Relaxed point defects in Li2Zn2W2O9 (P-3c1)

Each is one defect in a periodic cell, named by the atoms that it adds and removes. Nearby atoms may have rearranged, and its site needn't be the most stable one. Unless it was free, the lattice is the bulk crystal's, which may come from another functional.

O in place of one W atom (Li16O73W15Zn16, charge -3, atomic moments summing to 0.9 μB), loosely relaxed in r2SCAN:
120
Lattice="10.2738 0 0 5.1369 8.8974 0 0 0 14.131" pbc="T T T"
Li 5.2 5.718 0.022
Li 5.037 2.812 0.183
Li 12.892 7.413 0.215
Li 7.859 7.315 0.305
Li 9.981 3.245 0.561
O 6.03 1.31 1.12
O 3.251 2.967 1.138
O 3.437 5.831 1.138
O 10.095 0.275 1.195
O 8.719 0.374 1.186
O 5.897 4.155 1.153
O 8.79 5.714 1.2
O 6.47 6.501 1.219
O 10.986 7.454 1.212
O 3.458 0.166 1.3
O 10.774 1.444 1.265
O 11.248 4.547 1.276
O 8.268 3.15 1.365
W 5.143 0.023 1.978
W 2.661 4.452 1.955
W 7.368 4.755 1.954
Zn 5.556 7.208 2.632
Zn 10.187 5.867 2.708
Zn 7.924 1.681 2.767
Zn 2.388 1.306 2.878
O 6.603 0.144 3.449
O 4.383 1.283 3.547
O 1.844 3.099 3.473
O 3.911 4.466 3.52
O 12.033 5.661 3.522
O 9.605 7.66 3.545
O 6.924 3.296 3.557
O 9.093 4.495 3.634
O 6.941 5.751 3.601
O 6.601 8.73 3.637
O 14.508 7.652 3.831
O 9.474 1.382 3.855
Zn 5.103 3.042 4.129
Zn 12.689 7.396 4.119
Zn 10.303 3.054 4.191
Zn 7.756 7.429 4.5
W 5.173 0.069 5.056
W 10.185 0.052 5.14
W 2.577 4.433 5.058
W 7.706 4.445 5.105
O 11.266 7.581 5.732
O 5.911 1.499 5.838
O 3.484 3.06 5.798
O 11.185 4.296 5.767
O 6.04 4.366 5.829
O 11.056 1.453 5.93
O 13.515 5.841 5.917
O 8.399 5.966 5.856
O 6.046 7.592 5.934
O 8.728 8.821 5.888
O 8.558 3.136 5.962
O 13.806 8.83 6.097
Li 10.262 5.91 6.746
Li 5.152 5.991 6.659
Li 2.545 1.487 6.769
Li 7.725 1.495 6.845
Li 10.313 2.89 7.141
Li 5.16 3.009 7.137
Li 12.89 7.438 7.178
Li 7.601 7.404 7.259
O 6.782 0.095 8.331
O 4.236 1.34 8.31
O 1.865 2.945 8.285
O 6.994 2.944 8.302
O 4.215 4.528 8.29
O 9.365 4.544 8.281
O 6.81 5.791 8.307
O 11.928 5.782 8.297
O 9.575 7.398 8.279
O 1.666 0.083 8.388
O 9.38 1.351 8.386
O 4.438 7.387 8.388
W 2.582 4.417 9.011
W 7.729 4.42 9.005
W 10.273 8.868 9.03
W 5.151 8.878 9.09
Zn 2.575 1.446 9.823
Zn 7.718 1.444 9.837
Zn 5.155 5.907 9.792
Zn 10.303 5.891 9.782
O 0.748 1.213 10.643
O 5.868 1.222 10.601
O 3.314 3.152 10.562
O 8.465 3.162 10.561
O 6.279 4.422 10.552
O 11.41 4.401 10.579
O 3.306 5.669 10.573
O 8.467 5.666 10.565
O 11.012 7.601 10.59
O 8.834 8.85 10.588
O 13.971 8.862 10.629
O 5.872 7.607 10.665
Zn 5.158 2.952 11.341
Zn 10.301 2.917 11.431
Zn 7.722 7.365 11.396
Zn 12.864 7.37 11.37
W 2.579 4.414 12.131
W 7.751 4.396 12.114
W 10.291 8.858 12.149
W 5.148 8.856 12.217
O 6.798 3.041 12.805
O 11.966 3.037 12.849
O 4.226 4.292 12.826
O 7.023 5.874 12.786
O 4.418 1.433 12.868
O 9.529 1.454 12.85
O 9.377 4.285 12.876
O 12.122 5.886 12.855
O 9.353 7.507 12.875
O 14.479 7.521 12.946
O 11.911 8.722 12.883
O 6.767 8.777 12.984
Li 2.583 1.465 13.951
Li 10.309 5.886 14.011
Li 7.69 1.778 14.092

O in place of one W atom (Li16O73W15Zn16, charge -5, atomic moments summing to 0.9 μB), loosely relaxed in r2SCAN:
120
Lattice="10.2738 0 0 5.1369 8.8974 0 0 0 14.131" pbc="T T T"
Li 7.655 1.499 0.047
Li 5.193 5.704 0.125
Li 5.052 2.823 0.156
Li 12.91 7.515 0.189
Li 7.884 7.241 0.377
Li 10.04 3.097 0.549
O 0.259 0.263 0.811
O 5.857 1.309 1.095
O 0.895 1.481 1.111
O 3.287 2.981 1.089
O 5.898 4.132 1.156
O 11.259 4.526 1.245
O 3.401 5.86 1.159
O 3.382 0.052 1.258
O 8.285 3.127 1.335
O 8.79 5.682 1.257
O 6.469 6.471 1.293
O 10.934 7.435 1.334
O 8.233 0.001 1.427
W 2.659 4.423 1.94
W 5.021 0.049 2.01
W 7.357 4.725 1.988
Zn 5.58 7.748 2.311
Zn 8.03 1.604 2.608
Zn 2.293 1.393 2.821
Zn 10.202 5.849 2.791
Zn 12.928 7.575 2.882
O 12.094 3.206 3.449
O 6.472 0.077 3.529
O 4.285 1.268 3.491
O 6.949 3.241 3.544
O 3.948 4.443 3.488
O 12.137 5.792 3.47
O 7.001 5.69 3.641
O 9.528 7.603 3.611
O 6.617 8.799 3.643
O 9.159 4.428 3.681
O 14.604 7.617 3.808
O 9.457 1.354 3.855
Zn 5.109 2.955 4.122
Zn 10.351 2.978 4.348
Zn 7.681 7.417 4.468
W 12.905 4.59 5.019
W 7.735 4.405 5.11
W 10.348 8.825 5.095
W 15.246 8.889 5.118
O 3.476 3.141 5.737
O 11.244 4.401 5.74
O 5.856 1.456 5.82
O 6.07 4.315 5.843
O 11.02 1.466 5.864
O 8.381 5.912 5.909
O 8.688 8.805 5.852
O 8.588 3.096 6.001
O 13.612 5.888 5.977
O 11.145 7.526 5.983
O 6.051 7.605 5.951
O 13.797 8.84 6.153
Li 2.55 1.513 6.509
Li 5.223 5.97 6.65
Li 7.656 1.487 6.806
Li 10.255 5.881 6.765
Li 5.114 2.993 7.056
Li 12.858 7.406 7.075
Li 10.286 2.789 7.172
Li 7.632 7.468 7.21
O 4.235 1.354 8.317
O 1.833 2.952 8.284
O 6.987 2.97 8.315
O 4.202 4.514 8.298
O 9.35 4.565 8.315
O 6.787 5.812 8.333
O 11.921 5.785 8.321
O 9.561 7.411 8.339
O 6.788 0.117 8.373
O 1.654 0.073 8.456
O 9.378 1.353 8.479
O 4.422 7.4 8.47
W 2.571 4.411 9.012
W 7.709 4.441 9.032
W 10.271 8.894 9.052
W 5.152 8.871 9.187
Zn 2.561 1.447 9.828
Zn 5.148 5.925 9.838
Zn 10.282 5.915 9.797
Zn 7.73 1.449 9.864
O 5.875 1.239 10.615
O 3.303 3.159 10.563
O 8.452 3.188 10.58
O 6.261 4.433 10.577
O 11.396 4.418 10.589
O 3.293 5.682 10.58
O 8.44 5.7 10.599
O 11.022 7.612 10.62
O 8.848 8.861 10.607
O 8.845 0.003 10.749
O 0.753 1.227 10.715
O 5.831 7.618 10.741
Zn 5.15 2.952 11.363
Zn 12.875 7.394 11.412
Zn 10.289 2.94 11.455
Zn 7.69 7.394 11.454
W 2.58 4.443 12.131
W 7.741 4.397 12.146
W 10.281 8.85 12.168
W 0.018 0.017 12.367
O 6.801 3.029 12.821
O 11.974 3.069 12.84
O 4.23 4.302 12.819
O 7.001 5.863 12.832
O 4.399 1.436 12.854
O 9.524 1.554 12.89
O 9.373 4.323 12.888
O 12.132 5.914 12.868
O 9.382 7.494 12.916
O 6.883 8.785 12.87
O 11.909 8.756 12.897
O 14.491 7.527 13
Li 2.549 1.462 13.989
Li 10.315 5.855 14.122

O in place of one W atom (Li16O73W15Zn16, charge +1, atomic moments summing to 2.6 μB), loosely relaxed in r2SCAN:
120
Lattice="10.2738 0 0 5.1369 8.8974 0 0 0 14.131" pbc="T T T"
Li 10.14 3.009 0.145
Li 7.826 7.503 0.149
Li 5.135 2.97 0.157
Li 12.871 7.278 0.152
O 0.726 1.11 1.231
O 6.137 1.319 1.184
O 3.19 2.901 1.216
O 11.181 4.549 1.225
O 6.055 4.646 1.195
O 3.491 5.742 1.237
O 8.617 5.818 1.197
O 5.747 7.671 1.218
O 8.91 0.04 1.257
O 3.535 0.153 1.28
O 8.388 2.976 1.263
O 10.994 7.414 1.263
O 5.138 8.869 1.46
W 7.683 4.492 1.949
W 5.197 0.022 1.983
W 12.805 4.402 1.963
Zn 2.524 1.359 2.746
Zn 5.086 5.963 2.739
Zn 7.869 1.476 2.771
Zn 10.273 5.963 2.768
O 6.62 0.026 3.5
O 4.425 1.253 3.532
O 1.847 3.118 3.502
O 7.004 3.18 3.514
O 4.004 4.419 3.507
O 9.132 4.491 3.503
O 6.938 5.702 3.477
O 12.098 5.653 3.52
O 9.529 7.655 3.563
O 9.573 1.32 3.714
O 4.332 7.485 3.706
O 6.685 8.892 3.734
Zn 5.151 2.966 4.247
Zn 10.279 3.071 4.271
Zn 7.704 7.372 4.409
Zn 12.753 7.398 4.412
W 5.118 0.045 5.102
W 10.287 0.175 5.068
W 2.589 4.419 5.073
W 7.682 4.426 5.059
O 6.085 7.542 5.702
O 5.881 1.493 5.824
O 3.492 3.068 5.819
O 6.057 4.341 5.8
O 11.207 4.302 5.778
O 8.406 5.939 5.755
O 13.556 5.883 5.831
O 11.187 7.555 5.792
O 8.608 3.127 5.853
O 13.837 8.745 5.872
O 8.679 8.823 5.912
O 11.007 1.465 6.046
Li 5.156 5.944 6.824
Li 10.27 5.931 6.836
Li 2.589 1.504 6.93
Li 7.709 1.486 6.89
Li 5.146 2.97 7.271
Li 10.296 2.96 7.323
Li 7.685 7.433 7.317
Li 12.868 7.425 7.338
O 1.646 0.109 8.347
O 6.775 0.113 8.306
O 4.233 1.367 8.31
O 9.354 1.359 8.345
O 1.862 2.98 8.321
O 6.991 2.983 8.29
O 4.21 4.564 8.29
O 9.342 4.573 8.288
O 6.794 5.808 8.28
O 11.932 5.806 8.294
O 4.441 7.42 8.308
O 9.561 7.43 8.304
W 5.141 0.004 9.04
W 2.583 4.457 9.035
W 7.707 4.452 9.022
W 5.14 8.894 9.059
Zn 2.57 1.479 9.848
Zn 7.717 1.482 9.838
Zn 5.14 5.935 9.823
Zn 10.279 5.931 9.817
O 3.704 0.004 10.604
O 0.728 1.249 10.624
O 5.879 1.25 10.601
O 3.293 3.188 10.598
O 8.429 3.201 10.589
O 6.261 4.458 10.582
O 11.396 4.451 10.598
O 3.299 5.693 10.597
O 8.433 5.709 10.586
O 5.861 7.638 10.618
O 11.008 7.637 10.6
O 13.971 8.891 10.616
Zn 5.142 2.966 11.322
Zn 10.266 2.964 11.319
Zn 7.713 7.424 11.321
Zn 12.855 7.402 11.331
W 7.704 4.472 12.14
W 12.822 4.425 12.151
W 5.141 8.895 12.177
W 10.307 8.887 12.155
O 4.459 1.468 12.886
O 9.536 1.459 12.91
O 6.777 3.121 12.877
O 11.91 3.074 12.899
O 4.184 4.299 12.885
O 9.329 4.334 12.889
O 6.989 5.94 12.884
O 12.129 5.905 12.895
O 9.373 7.547 12.9
O 14.511 7.523 12.904
O 6.777 8.8 12.913
O 11.93 8.765 12.907
Li 2.668 1.484 13.795
Li 7.663 1.561 13.809
Li 5.093 5.841 13.795
Li 10.27 5.929 13.9

Li in place of one O atom (Li17O71W16Zn16, charge +1), loosely relaxed in r2SCAN:
120
Lattice="10.2738 0 0 5.1369 8.8974 0 0 0 14.131" pbc="T T T"
Li 5.129 2.959 0.159
Li 10.296 3.024 0.16
Li 12.845 7.389 0.275
O 3.327 3.003 1.107
O 0.888 1.423 1.191
O 8.411 2.981 1.177
O 6.074 4.585 1.221
O 8.59 8.871 1.205
O 8.615 0.124 1.279
O 5.989 1.374 1.25
O 11.228 4.562 1.264
O 3.516 5.795 1.311
O 8.592 5.834 1.252
O 10.983 7.439 1.312
O 6.008 7.529 1.406
W 5.064 0.023 1.977
W 10.278 0.119 1.98
W 2.606 4.358 1.964
W 7.699 4.418 1.952
Li 7.786 7.324 2.194
Zn 7.648 1.473 2.739
Zn 5.122 5.943 2.757
Zn 10.319 5.923 2.761
Zn 2.302 1.184 3.447
O 4.315 1.223 3.542
O 9.516 1.298 3.516
O 1.882 3.151 3.524
O 6.951 3.216 3.497
O 4.021 4.443 3.538
O 9.14 4.448 3.507
O 7.004 5.792 3.514
O 9.437 7.618 3.533
O 11.669 8.895 3.548
O 12.119 5.691 3.57
O 4.449 7.685 3.552
Zn 12.836 7.406 4.233
Zn 5.101 2.948 4.29
Zn 10.284 3.017 4.301
Zn 7.698 7.41 4.657
W 10.224 0.008 5.062
W 7.703 4.45 5.067
W 12.85 4.477 5.1
W 10.29 8.892 5.102
O 11.068 1.471 5.697
O 5.852 1.477 5.812
O 3.493 3.092 5.804
O 8.613 3.09 5.794
O 6.072 4.34 5.793
O 11.21 4.317 5.823
O 13.567 5.936 5.85
O 11.18 7.532 5.838
O 6.045 7.568 5.803
O 13.744 8.836 5.807
O 8.429 5.9 5.858
O 8.642 8.812 5.855
Li 2.585 1.513 6.896
Li 7.696 1.517 6.895
Li 5.128 5.916 6.888
Li 10.283 5.919 6.881
Li 5.127 2.979 7.286
Li 10.282 3.011 7.314
Li 12.836 7.403 7.305
Li 7.732 7.433 7.505
O 1.638 0.125 8.308
O 6.787 0.136 8.29
O 4.233 1.373 8.296
O 9.369 1.381 8.269
O 1.856 2.984 8.289
O 6.985 2.982 8.276
O 4.204 4.582 8.29
O 9.337 4.569 8.288
O 6.791 5.819 8.308
O 11.918 5.81 8.302
O 4.423 7.445 8.28
O 9.568 7.439 8.323
W 5.16 0.027 9.034
W 10.262 0.022 9.023
W 7.705 4.442 9.022
W 2.572 4.455 9.03
Zn 2.566 1.496 9.847
Zn 5.129 5.935 9.84
Zn 10.29 5.948 9.834
Zn 7.708 1.487 9.87
O 3.697 0.021 10.587
O 8.83 0 10.582
O 5.861 1.27 10.593
O 10.992 1.263 10.582
O 3.293 3.204 10.581
O 8.434 3.201 10.581
O 6.265 4.457 10.58
O 11.397 4.458 10.593
O 8.443 5.704 10.58
O 13.559 5.717 10.588
O 5.854 7.646 10.584
O 11.011 7.661 10.59
Zn 7.71 7.422 11.207
Zn 10.275 2.973 11.348
Zn 5.134 2.981 11.354
Zn 12.845 7.422 11.378
W 0.006 0.007 12.148
W 7.704 4.464 12.143
W 12.834 4.46 12.148
W 5.144 0.001 12.153
O 4.425 1.467 12.888
O 9.55 1.481 12.867
O 6.791 3.102 12.873
O 11.911 3.109 12.877
O 4.209 4.331 12.855
O 9.333 4.352 12.886
O 6.974 5.935 12.87
O 12.142 5.935 12.905
O 9.366 7.527 12.865
O 14.515 7.549 12.907
O 6.779 8.809 12.871
O 11.913 8.786 12.894
Li 7.728 1.485 13.851
Li 5.088 5.869 13.87
Li 10.286 5.947 13.91
Li 2.574 1.519 14.014
Li 7.7 7.459 13.964

Li in place of one O atom (Li17O71W16Zn16, charge +3), loosely relaxed in r2SCAN:
120
Lattice="10.2738 0 0 5.1369 8.8974 0 0 0 14.131" pbc="T T T"
Li 5.142 2.991 0.128
Li 10.273 3.06 0.101
Li 12.825 7.386 0.052
O 8.594 0.103 1.051
O 6.031 1.358 1.236
O 3.324 3.081 1.171
O 11.232 4.624 1.213
O 3.527 5.91 1.227
O 10.992 7.429 1.23
O 3.459 0.055 1.328
O 8.436 2.942 1.276
O 6.098 4.582 1.268
O 8.62 5.829 1.296
O 0.95 1.354 1.469
O 5.986 7.517 1.468
W 10.103 0.038 1.942
W 12.869 4.557 1.933
W 7.72 4.42 1.993
W 10.304 8.88 1.978
Li 7.838 7.315 2.234
Zn 2.718 1.678 2.487
Zn 7.606 1.532 2.729
Zn 5.203 5.912 2.79
Zn 10.261 5.906 2.809
O 9.577 1.186 3.532
O 4.394 1.28 3.532
O 1.898 3.213 3.494
O 6.955 3.217 3.537
O 4.028 4.501 3.505
O 12.104 5.725 3.498
O 9.423 7.63 3.519
O 4.553 7.743 3.544
O 11.706 8.886 3.527
O 9.162 4.386 3.562
O 7.064 5.796 3.552
Zn 5.106 3.012 4.335
Zn 10.355 2.968 4.304
Zn 12.688 7.359 4.431
Zn 7.791 7.26 4.818
W 5.071 0.065 5.088
W 2.577 4.434 5.065
W 7.743 4.362 5.122
W 15.187 8.88 5.165
O 10.974 1.43 5.663
O 13.541 5.961 5.75
O 6.017 7.575 5.724
O 8.599 2.985 5.843
O 3.51 3.11 5.82
O 6.087 4.326 5.8
O 11.217 4.306 5.792
O 11.096 7.562 5.778
O 8.572 8.822 5.838
O 5.824 1.478 5.851
O 8.485 5.797 5.937
O 13.64 8.783 5.992
Li 2.559 1.491 6.921
Li 5.106 5.87 6.933
Li 10.285 5.907 6.932
Li 7.629 1.51 7.008
Li 5.113 2.969 7.361
Li 10.248 2.989 7.391
Li 12.822 7.415 7.451
Li 7.724 7.42 7.658
O 1.627 0.127 8.302
O 6.775 0.125 8.317
O 4.212 1.358 8.295
O 9.356 1.367 8.299
O 1.846 2.976 8.27
O 6.971 2.973 8.306
O 9.331 4.549 8.325
O 4.194 4.572 8.275
O 6.781 5.807 8.33
O 11.915 5.803 8.283
O 4.426 7.434 8.29
O 9.563 7.424 8.328
W 5.14 0.018 9.043
W 10.262 0.01 9.041
W 12.837 4.444 9.015
W 7.695 4.432 9.053
Zn 2.564 1.497 9.84
Zn 7.702 1.485 9.894
Zn 5.133 5.928 9.859
Zn 10.275 5.933 9.851
O 3.688 0.019 10.596
O 8.833 0.005 10.602
O 0.725 1.256 10.594
O 5.852 1.259 10.596
O 3.291 3.202 10.575
O 8.424 3.195 10.613
O 6.26 4.453 10.609
O 11.396 4.451 10.579
O 8.434 5.696 10.608
O 13.559 5.709 10.573
O 5.858 7.646 10.593
O 10.991 7.649 10.597
Zn 7.709 7.417 11.208
Zn 5.133 2.972 11.332
Zn 10.273 2.971 11.319
Zn 12.842 7.417 11.304
W 12.838 4.46 12.128
W 0.014 0.01 12.155
W 7.7 4.464 12.171
W 10.28 8.893 12.151
O 4.433 1.472 12.893
O 9.577 1.482 12.901
O 6.786 3.105 12.906
O 11.91 3.109 12.875
O 4.199 4.33 12.863
O 9.328 4.349 12.919
O 6.971 5.933 12.905
O 12.139 5.938 12.87
O 9.365 7.538 12.891
O 14.531 7.544 12.9
O 6.785 8.813 12.898
O 11.917 8.78 12.875
Li 2.605 1.53 13.653
Li 7.694 1.487 13.758
Li 5.096 5.889 13.783
Li 10.304 5.929 13.84
Li 7.72 7.434 13.952

Li in place of one O atom (Li17O71W16Zn16, charge +2, atomic moments summing to 0.7 μB), loosely relaxed in r2SCAN:
120
Lattice="10.2738 0 0 5.1369 8.8974 0 0 0 14.131" pbc="T T T"
Li 5.135 2.98 0.15
Li 10.283 3.03 0.148
Li 12.838 7.41 0.129
O 8.611 0.101 1.197
O 6.013 1.363 1.212
O 3.295 3.027 1.204
O 8.418 2.964 1.224
O 11.221 4.61 1.219
O 3.516 5.861 1.225
O 10.98 7.431 1.238
O 3.447 0.048 1.311
O 6.076 4.58 1.256
O 8.601 5.832 1.291
O 0.952 1.388 1.385
O 6.01 7.505 1.48
W 12.855 4.518 1.946
W 10.194 0.056 2.012
W 7.701 4.414 1.979
W 10.288 8.896 1.968
Li 7.817 7.317 2.24
Zn 2.635 1.607 2.586
Zn 7.639 1.499 2.767
Zn 5.171 5.933 2.814
Zn 10.259 5.915 2.816
O 9.508 1.25 3.529
O 4.372 1.263 3.529
O 1.87 3.211 3.507
O 6.946 3.211 3.522
O 9.147 4.397 3.544
O 4.013 4.486 3.519
O 12.1 5.714 3.515
O 7.04 5.78 3.55
O 9.414 7.624 3.526
O 14.665 7.674 3.548
O 11.668 8.883 3.516
Zn 5.094 2.99 4.314
Zn 10.327 2.963 4.314
Zn 12.775 7.388 4.349
Zn 7.759 7.31 4.76
W 5.094 0.037 5.088
W 7.728 4.389 5.105
W 12.837 4.443 5.083
W 15.312 8.872 5.088
O 11.039 1.434 5.668
O 5.834 1.475 5.827
O 8.607 3.02 5.829
O 3.499 3.105 5.82
O 6.08 4.323 5.801
O 11.204 4.312 5.815
O 13.533 5.94 5.799
O 6.036 7.529 5.758
O 11.14 7.554 5.783
O 8.467 5.828 5.911
O 8.605 8.803 5.861
O 13.704 8.807 5.863
Li 2.563 1.492 6.878
Li 7.68 1.49 6.937
Li 5.112 5.886 6.895
Li 10.29 5.923 6.903
Li 5.125 2.974 7.325
Li 12.832 7.416 7.344
Li 10.261 3.008 7.373
Li 7.727 7.419 7.587
O 1.633 0.124 8.312
O 6.783 0.128 8.3
O 4.223 1.363 8.299
O 9.364 1.375 8.291
O 1.854 2.979 8.287
O 6.982 2.974 8.296
O 4.201 4.578 8.283
O 9.337 4.557 8.321
O 6.788 5.811 8.325
O 11.919 5.808 8.292
O 4.424 7.441 8.286
O 9.567 7.429 8.324
W 5.152 0.019 9.038
W 10.262 0.014 9.036
W 7.7 4.435 9.046
W 2.57 4.452 9.023
Zn 2.565 1.496 9.833
Zn 5.134 5.933 9.843
Zn 10.281 5.937 9.841
Zn 7.706 1.486 9.879
O 3.694 0.021 10.594
O 8.833 0.005 10.598
O 5.858 1.262 10.597
O 10.997 1.26 10.597
O 3.293 3.202 10.584
O 8.427 3.197 10.605
O 6.262 4.457 10.599
O 11.398 4.453 10.589
O 8.438 5.701 10.604
O 13.564 5.71 10.581
O 5.857 7.646 10.595
O 11 7.653 10.594
Zn 7.711 7.423 11.217
Zn 5.135 2.977 11.343
Zn 10.273 2.972 11.337
Zn 12.845 7.418 11.331
W 12.837 4.458 12.139
W 0.013 0.011 12.159
W 5.142 0.001 12.153
W 7.702 4.468 12.163
O 4.424 1.47 12.896
O 9.566 1.48 12.9
O 6.783 3.106 12.89
O 11.91 3.111 12.888
O 4.199 4.325 12.872
O 9.33 4.347 12.908
O 6.973 5.935 12.9
O 12.143 5.94 12.878
O 9.363 7.537 12.881
O 14.524 7.548 12.905
O 6.783 8.813 12.898
O 11.915 8.785 12.884
Li 2.591 1.543 13.785
Li 7.704 1.494 13.817
Li 5.096 5.883 13.822
Li 10.299 5.928 13.867
Li 7.721 7.451 13.975

Li in place of one Zn atom (Li17O72W16Zn15, charge -1), loosely relaxed in r2SCAN:
120
Lattice="10.2738 0 0 5.1369 8.8974 0 0 0 14.131" pbc="T T T"
Li 5.136 2.967 0.248
Li 7.701 7.412 0.249
Li 12.845 7.414 0.247
Li 10.269 2.968 0.261
O 3.507 0.11 1.232
O 8.637 0.13 1.223
O 0.922 1.357 1.242
O 6.048 1.355 1.239
O 3.275 2.968 1.222
O 8.422 2.971 1.24
O 6.079 4.559 1.23
O 11.204 4.569 1.238
O 3.477 5.802 1.228
O 8.635 5.8 1.229
O 5.852 7.431 1.233
O 10.993 7.43 1.235
W 10.265 0.002 1.977
W 2.569 4.44 1.974
W 7.71 4.452 1.98
W 10.271 8.895 1.979
Zn 2.55 1.502 2.819
Zn 7.73 1.482 2.818
Zn 5.136 5.932 2.813
Zn 10.259 5.901 2.814
O 1.465 0.006 3.527
O 9.577 1.235 3.539
O 4.411 1.264 3.537
O 6.98 3.17 3.526
O 12.122 3.228 3.535
O 9.12 4.428 3.541
O 4.019 4.453 3.502
O 6.973 5.703 3.506
O 12.099 5.715 3.524
O 4.413 7.636 3.504
O 9.542 7.637 3.535
O 11.725 8.889 3.539
Zn 5.134 2.999 4.289
Li 10.279 2.97 4.304
Zn 7.676 7.394 4.29
Zn 12.871 7.396 4.289
W 10.273 0.074 5.077
W 7.77 4.407 5.076
W 12.775 4.41 5.075
W 10.272 8.895 5.092
O 5.852 1.462 5.84
O 3.47 3.084 5.819
O 6.089 4.314 5.761
O 8.43 5.907 5.827
O 13.536 5.911 5.764
O 11.181 7.538 5.837
O 6.052 7.558 5.762
O 8.642 8.783 5.836
O 13.777 8.795 5.824
O 11.007 1.47 5.891
O 8.612 3.071 5.888
O 11.196 4.344 5.882
Li 5.136 5.928 6.716
Li 2.571 1.488 6.827
Li 7.707 1.473 6.828
Li 10.265 5.924 6.828
Li 5.145 2.979 7.214
Li 10.268 2.951 7.212
Li 7.686 7.411 7.216
Li 12.85 7.399 7.216
O 1.638 0.112 8.311
O 6.772 0.111 8.305
O 4.222 1.359 8.306
O 9.357 1.358 8.318
O 1.853 2.973 8.315
O 6.986 2.972 8.312
O 4.201 4.566 8.287
O 9.339 4.566 8.319
O 6.784 5.802 8.292
O 11.923 5.808 8.31
O 4.422 7.424 8.289
O 9.554 7.425 8.306
W 2.572 4.45 9.032
W 7.7 4.449 9.038
W 5.138 8.891 9.034
W 10.274 8.897 9.036
Zn 2.567 1.483 9.826
Zn 7.706 1.482 9.827
Zn 5.136 5.931 9.801
Zn 10.273 5.929 9.826
O 3.688 0.001 10.598
O 0.724 1.252 10.601
O 5.862 1.254 10.598
O 3.298 3.192 10.595
O 8.43 3.191 10.602
O 11.395 4.449 10.598
O 6.255 4.452 10.595
O 3.296 5.702 10.592
O 8.426 5.706 10.599
O 5.859 7.636 10.594
O 10.999 7.638 10.598
O 13.962 8.894 10.597
Zn 5.139 2.966 11.367
Zn 10.275 2.966 11.365
Zn 7.704 7.416 11.367
Zn 12.842 7.412 11.366
W -0.001 -0.001 12.158
W 2.569 4.447 12.156
W 7.706 4.448 12.158
W 10.274 8.896 12.158
O 4.418 1.472 12.888
O 9.557 1.473 12.89
O 6.785 3.091 12.888
O 11.925 3.091 12.888
O 4.203 4.332 12.889
O 9.337 4.331 12.894
O 6.988 5.922 12.89
O 12.126 5.924 12.883
O 9.357 7.537 12.888
O 14.491 7.539 12.889
O 6.771 8.778 12.889
O 11.907 8.781 12.891
Li 2.564 1.48 13.966
Li 7.707 1.49 13.967
Li 5.134 5.931 13.965
Li 10.279 5.929 13.963

Li in place of one W atom (Li17O72W15Zn16, charge -5), loosely relaxed in r2SCAN:
120
Lattice="10.2738 0 0 5.1369 8.8974 0 0 0 14.131" pbc="T T T"
Li 5.137 2.966 0.186
Li 10.276 2.958 0.501
Li 7.696 7.428 0.497
Li 12.855 7.424 0.514
Li 10.27 0.009 0.93
O 8.432 0.071 1.041
O 0.977 1.566 1.035
O 6 7.277 1.026
O 5.889 1.409 1.113
O 3.411 3.092 1.112
O 6.113 4.402 1.105
O 3.481 0.088 1.339
O 8.462 2.974 1.342
O 11.251 4.604 1.265
O 3.474 5.841 1.342
O 8.634 5.757 1.262
O 10.94 7.443 1.269
W 5.144 0.073 2.007
W 2.628 4.405 2.003
W 7.639 4.426 2
Zn 8.336 1.011 2.591
Zn 1.826 1.171 2.588
Zn 5.236 6.752 2.58
Zn 10.276 5.933 2.755
O 6.602 0.066 3.503
O 1.891 3.144 3.501
O 6.914 5.683 3.501
O 4.418 1.224 3.589
O 7.01 3.214 3.585
O 3.98 4.448 3.591
O 9.145 4.503 3.596
O 12.079 5.668 3.599
O 9.598 7.625 3.6
O 9.585 1.381 3.915
Zn 5.142 2.964 3.895
O 14.558 7.603 3.919
O 6.676 8.799 3.911
Zn 10.318 3.078 4.227
Zn 7.777 7.318 4.243
Zn 12.723 7.398 4.237
W 5.159 0.06 5.1
W 2.609 4.393 5.102
W 7.641 4.438 5.097
W -0.001 0 5.222
O 11.189 4.27 5.788
O 8.378 5.966 5.788
O 11.25 7.553 5.788
O 5.915 1.48 5.888
O 3.461 3.03 5.892
O 6.034 4.383 5.887
O 8.548 3.173 5.964
O 13.521 5.811 5.973
O 8.75 8.805 5.973
O 11.01 1.435 6.082
O 6.018 7.536 6.072
O 13.795 8.812 6.077
Li 10.272 5.928 6.676
Li 2.541 1.453 6.763
Li 7.741 1.473 6.754
Li 5.125 5.965 6.751
Li 10.296 2.911 7.14
Li 5.137 2.963 7.086
Li 7.646 7.423 7.145
Li 12.88 7.457 7.144
O 6.771 0.114 8.321
O 4.217 1.359 8.331
O 1.855 2.976 8.319
O 6.988 2.97 8.324
O 4.21 4.564 8.327
O 9.349 4.575 8.293
O 6.793 5.805 8.321
O 11.911 5.803 8.299
O 9.568 7.41 8.296
O 1.662 0.104 8.361
O 9.353 1.383 8.361
O 4.4 7.405 8.358
W 7.716 4.447 9.031
W 12.84 4.452 9.034
W 5.137 8.896 9.03
W 10.273 8.888 9.036
Zn 2.571 1.48 9.797
Zn 7.706 1.482 9.792
Zn 5.137 5.927 9.794
Zn 10.276 5.93 9.775
O 0.729 1.262 10.57
O 5.854 1.258 10.575
O 3.304 3.194 10.574
O 8.46 3.191 10.582
O 6.261 4.438 10.572
O 11.393 4.457 10.585
O 8.442 5.699 10.584
O 13.553 5.723 10.584
O 5.869 7.63 10.569
O 10.996 7.63 10.587
O 8.816 8.871 10.585
O 13.956 8.895 10.569
Zn 5.139 2.965 11.37
Zn 10.305 2.955 11.447
Zn 7.686 7.392 11.447
Zn 12.838 7.441 11.45
W 7.732 4.406 12.138
W 2.592 4.486 12.139
W 5.14 8.896 12.118
W 10.23 8.895 12.14
O 4.386 1.488 12.838
O 9.543 1.474 12.811
O 6.795 3.049 12.837
O 11.957 3.109 12.809
O 4.236 4.355 12.839
O 6.992 5.884 12.805
O 14.499 7.523 12.809
O 6.786 8.793 12.81
O 11.877 8.796 12.812
O 9.357 4.329 12.896
O 12.119 5.934 12.893
O 9.349 7.525 12.897
Li 7.7 1.367 14.089
Li 2.471 1.55 14.092
Li 10.275 5.935 14.057
Li 5.242 5.981 14.088
